Relaxed structures: Pnma SrCaGe(100) on I41/a SrAu2O4(110)

2 cells of SrCaGe(100) on 2 of SrAu2O4(110), with [001] along [1-10]; the film is strained by +3.6% and −4.2% in the plane and +0.6% along its normal. The learned potential PET-MAD placed the film on the substrate, for up to three pairs of terminations. DFT then relaxed up to 6 Å on each side of the interface, with the rest of the substrate held and the rest of the film rigid, and the same atoms of each slab alone.

The interface (36 Au, 24 Ca, 24 Ge, 72 O and 42 Sr atoms), relaxed in r2SCAN+rVV10:
198
Lattice="5.68 6.6343 0 -7.7489 6.6343 0 0 0 57.6" pbc="T T F"
Au 0.879 2.784 7.017
Au -0.156 9.419 7.017
O -5.476 8.145 7.337
O 1.238 8.145 7.337
O -0.823 2.565 7.762
O -1.857 9.199 7.762
Sr -1.152 6.555 8.167
Sr 5.562 6.555 8.167
O -3.558 6.751 8.398
O 3.156 6.751 8.398
O -2.242 4.502 8.819
O -3.277 11.136 8.819
Au -4.11 4.982 9.126
Au 2.604 4.982 9.126
Au -4.549 8.316 9.091
Au 2.166 8.316 9.091
O -6.02 5.542 9.604
O 0.694 5.542 9.604
O 2.1 3.187 9.858
O 1.065 9.821 9.858
Sr -0.556 3.355 10.173
Sr -1.591 9.99 10.173
O -0.01 0.774 10.526
O -1.044 7.408 10.526
O -3.548 8.395 10.828
O 3.166 8.395 10.828
Au -6.078 6.636 11.287
Au -2.719 6.641 11.328
Au 0.637 6.636 11.287
Au 3.995 6.641 11.328
O -1.901 4.882 11.848
O -2.936 11.516 11.848
O -4.406 5.877 12.101
O 2.309 5.877 12.101
Sr 2.825 3.318 12.348
Sr 1.791 9.952 12.348
O 0.241 3.437 12.691
O -0.793 10.071 12.691
O -6.142 7.744 12.979
O 0.572 7.744 12.979
Au -0.259 1.659 13.487
Au -0.776 4.976 13.487
Au -1.293 8.293 13.487
Au -1.81 11.61 13.487
O -2.124 2.207 13.995
O -3.158 8.841 13.995
O -1.793 6.515 14.283
O 4.922 6.515 14.283
Sr -4.392 6.634 14.578
Sr 2.323 6.634 14.578
O -3.873 4.085 14.874
O 2.841 4.085 14.874
O 0.332 5.075 15.162
O -0.702 11.71 15.162
Au -2.196 3.317 15.67
Au 1.161 3.317 15.67
Au -3.23 9.951 15.67
Au 0.127 9.951 15.67
O -5.758 8.193 16.178
O 0.956 8.193 16.178
O -0.518 2.549 16.466
O -1.553 9.184 16.466
Sr 0 0 16.762
Sr -1.034 6.634 16.762
O -3.633 6.754 17.057
O 3.081 6.754 17.057
O -2.268 4.427 17.346
O -3.302 11.062 17.346
Au -4.133 4.976 17.854
Au 2.581 4.976 17.854
Au -4.65 8.293 17.854
Au 2.064 8.293 17.854
O -5.998 5.524 18.361
O 0.716 5.524 18.361
O 2.082 3.198 18.65
O 1.047 9.832 18.65
Sr -0.517 3.317 18.945
Sr -1.552 9.951 18.945
O 0.001 0.768 19.241
O -1.033 7.402 19.241
O -3.542 8.393 19.529
O 3.172 8.393 19.529
Au -6.07 6.634 20.037
Au -2.713 6.634 20.037
Au 0.644 6.634 20.037
Au 4.001 6.634 20.037
O -1.884 4.876 20.545
O -2.918 11.51 20.545
O -4.393 5.867 20.833
O 2.322 5.867 20.833
Sr -3.875 3.345 21.116
Sr 2.827 3.325 21.096
O 0.233 3.418 21.433
O -0.765 10.077 21.424
O -6.181 7.742 21.71
O 0.567 7.769 21.698
Au -0.302 1.651 22.205
Au -0.769 4.954 22.204
Au -1.302 8.302 22.162
Au -1.797 11.599 22.199
O -3.183 8.853 22.626
O -2.168 2.265 22.764
O -1.807 6.508 22.925
O 4.89 6.488 22.95
Sr 2.313 6.723 23.252
Sr -4.378 6.695 23.382
O 2.806 4.06 23.706
O 0.377 4.99 23.896
O -0.667 11.675 23.872
O -3.828 4.228 24.066
Au 1.133 3.147 24.352
Au -3.236 9.878 24.351
Au -2.139 3.255 24.545
Au 0.137 9.921 24.512
O -5.87 8.018 24.864
O -1.557 9.022 24.997
O -0.494 2.353 25.191
Sr -1.054 6.552 25.23
O 0.953 8.234 25.163
Sr -2.209 13.043 25.334
O 3.204 6.77 25.489
O -3.368 6.914 25.887
O -3.254 10.85 26.121
O -1.906 4.372 26.214
Sr 2.324 4.958 26.427
Ca -3.979 5.022 26.601
Au 2.329 8.152 26.913
Au -5.717 8.28 26.992
Sr -2.668 8.754 27.157
Ca -0.698 3.041 27.427
Ge -1.415 6.029 28.936
Ge 2.411 2.883 29.027
Ge 3.388 7.692 29.082
Ca 0.46 8.24 29.134
Ge -0.441 11.071 29.054
Ca -3.325 11.52 29.43
Sr -6.867 7.34 30.338
Sr -3.181 4.045 30.528
Sr 0.875 4.856 30.845
Sr -2.97 8.093 30.907
Ca 3.17 7.42 31.973
Ca -0.768 10.778 31.978
Ge 0.175 7.91 32.558
Ge -3.7 11.227 32.558
Ge -0.727 2.934 32.916
Ge -4.601 6.251 32.916
Ca -1.654 5.768 33.561
Ca -5.528 9.085 33.561
Sr 1.754 9.772 34.604
Sr -2.121 13.089 34.604
Sr 1.649 5.694 34.938
Sr -2.225 9.011 34.938
Ca -0.623 3.062 35.981
Ca -4.498 6.379 35.981
Ge -1.547 5.895 36.625
Ge -5.421 9.212 36.625
Ge 3.23 7.552 36.987
Ge -0.644 10.869 36.987
Ca 0.28 8.038 37.634
Ca -3.595 11.355 37.634
Sr -3.128 4.037 38.675
Sr -7.003 7.354 38.675
Sr 0.856 4.796 39.009
Sr -3.019 8.113 39.009
Ca 3.124 7.429 40.05
Ca -0.75 10.747 40.05
Ge 0.175 7.91 40.697
Ge -3.7 11.227 40.697
Ge -0.727 2.934 41.055
Ge -4.601 6.251 41.055
Ca -1.654 5.768 41.7
Ca -5.528 9.085 41.7
Sr 1.754 9.772 42.743
Sr -2.121 13.089 42.743
Sr 1.649 5.694 43.077
Sr -2.225 9.011 43.077
Ca -0.623 3.062 44.12
Ca -4.498 6.379 44.12
Ge -1.547 5.895 44.764
Ge -5.421 9.212 44.764
Ge 3.23 7.552 45.127
Ge -0.644 10.869 45.127
Ca 0.292 8.039 45.684
Ca -3.582 11.356 45.684
Sr -3.145 4.027 46.8
Sr -7.02 7.344 46.8
Sr 0.874 4.798 47.168
Sr -3 8.115 47.168
Ca 3.072 7.368 48.167
Ca -0.803 10.685 48.167
Ge 0.223 7.965 48.638
Ge -3.651 11.282 48.638
Ge -0.746 2.911 49.37
Ge -4.621 6.228 49.37
Ca -1.461 5.994 49.88
Ca -5.336 9.311 49.88
Sr 1.822 9.839 50.576
Sr -2.052 13.156 50.576

The strained slab of Pnma SrCaGe(100) alone (24 Ca, 24 Ge and 24 Sr atoms), relaxed in r2SCAN+rVV10:
72
Lattice="5.68 6.6343 0 -7.7489 6.6343 0 0 0 38.4" pbc="T T F"
Sr 1.543 5.56 7.446
Sr -2.332 8.88 7.446
Ca -0.851 2.763 8.094
Ca -4.725 6.08 8.091
Ge -1.55 5.87 8.66
Ge -5.424 9.186 8.657
Ge 3.152 7.438 9.374
Ge -0.723 10.756 9.374
Ca 0.32 8.052 9.835
Ca -3.555 11.368 9.838
Sr -3.15 4.001 10.838
Sr -7.021 7.317 10.836
Sr 0.856 4.758 11.237
Sr -3.015 8.07 11.235
Ca 3.108 7.388 12.327
Ca -0.768 10.705 12.328
Ge 0.161 7.864 12.919
Ge -3.713 11.181 12.919
Ge -0.74 2.888 13.277
Ge -4.615 6.205 13.277
Ca -1.667 5.722 13.922
Ca -5.542 9.039 13.922
Sr 1.74 9.726 14.965
Sr -2.134 13.043 14.965
Sr 1.635 5.648 15.299
Sr -2.239 8.965 15.299
Ca -0.637 3.016 16.342
Ca -4.511 6.333 16.342
Ge -1.561 5.849 16.986
Ge -5.435 9.166 16.986
Ge 3.216 7.506 17.348
Ge -0.658 10.823 17.348
Ca 0.266 7.992 17.995
Ca -3.608 11.309 17.995
Sr -3.142 3.991 19.035
Sr -7.017 7.308 19.035
Sr 0.842 4.75 19.37
Sr -3.032 8.068 19.37
Ca 3.111 7.384 20.411
Ca -0.764 10.701 20.411
Ge 0.161 7.864 21.058
Ge -3.713 11.181 21.058
Ge -0.74 2.888 21.416
Ge -4.615 6.205 21.416
Ca -1.667 5.722 22.061
Ca -5.542 9.039 22.061
Sr 1.74 9.726 23.104
Sr -2.134 13.043 23.104
Sr 1.635 5.648 23.438
Sr -2.239 8.965 23.438
Ca -0.637 3.016 24.481
Ca -4.511 6.333 24.481
Ge -1.561 5.849 25.125
Ge -5.435 9.166 25.125
Ge 3.216 7.506 25.487
Ge -0.658 10.823 25.487
Ca 0.279 7.993 26.045
Ca -3.596 11.31 26.045
Sr -3.159 3.981 27.161
Sr -7.033 7.298 27.161
Sr 0.861 4.752 27.529
Sr -3.014 8.07 27.529
Ca 3.058 7.322 28.528
Ca -0.816 10.639 28.528
Ge 0.21 7.919 28.999
Ge -3.665 11.236 28.999
Ge -0.76 2.866 29.731
Ge -4.635 6.183 29.731
Ca -1.475 5.948 30.241
Ca -5.349 9.265 30.241
Sr 1.808 9.793 30.937
Sr -2.066 13.111 30.937
